Relaxed surfaces of Ba2Nb5O9 (P4/mmm)

Miller indices refer to the conventional cell with roughly a = 4.2 Å, c = 12.2 Å. A slab's termination, or an adsorbate's site, needn't be the most stable one. Unless it was free, the lattice is the bulk crystal's, which may come from another functional.

A (001) slab (4 Ba, 10 Nb and 18 O atoms), relaxed in HSE06+D4 with the first 22 atoms held:
32
Lattice="4.179 4.179 0 -4.179 4.179 0 0 0 26.0967" pbc="T T F"
O 0 2.09 6.682
O -2.09 4.179 6.682
O 2.09 4.179 6.682
O 0 6.269 6.682
Nb -2.09 2.09 6.779
Nb 2.09 2.09 6.779
Nb 0 2.09 8.732
Nb -2.09 4.179 8.732
Nb 2.09 4.179 8.732
Nb 0 6.269 8.732
O 0 0 8.8
O 0 4.179 8.8
Nb -2.09 2.09 10.761
Nb 2.09 2.09 10.761
O 0 2.09 10.88
O -2.09 4.179 10.88
O 2.09 4.179 10.88
O 0 6.269 10.88
Ba 0 0 12.829
Ba 0 4.179 12.829
O -2.09 2.09 12.921
O 2.09 2.09 12.921
Nb -2.09 2.09 14.882
O 0 2.09 14.897
Nb 2.09 2.09 14.882
O -2.09 4.179 14.897
O 2.09 4.179 14.897
O 0 6.269 14.897
Ba 0 0 16.723
Ba 0 4.179 16.723
O -2.09 2.09 16.798
O 2.09 2.09 16.798

A (001) slab with H added as an adsorbate (4 Ba, 1 H, 10 Nb and 18 O atoms), relaxed in HSE06+D4 with the first 22 atoms held:
33
Lattice="4.179 4.179 0 -4.179 4.179 0 0 0 26.0967" pbc="T T F"
O 0 2.09 6.682
O -2.09 4.179 6.682
O 2.09 4.179 6.682
O 0 6.269 6.682
Nb -2.09 2.09 6.779
Nb 2.09 2.09 6.779
Nb 0 2.09 8.732
Nb -2.09 4.179 8.732
Nb 2.09 4.179 8.732
Nb 0 6.269 8.732
O 0 0 8.8
O 0 4.179 8.8
Nb -2.09 2.09 10.761
Nb 2.09 2.09 10.761
O 0 2.09 10.88
O -2.09 4.179 10.88
O 2.09 4.179 10.88
O 0 6.269 10.88
Ba 0 0 12.829
Ba 0 4.179 12.829
O -2.09 2.09 12.921
O 2.09 2.09 12.921
O -0.001 6.276 14.725
O -2.095 4.176 14.887
O 2.087 4.176 14.887
Nb -2.049 6.285 14.908
Nb 2.04 6.285 14.907
O -0.001 2.098 14.985
O -1.852 6.253 16.752
O 1.851 6.252 16.752
Ba -0.006 0.124 16.969
Ba -0.005 4.106 16.965
H -0.003 2.113 18.539
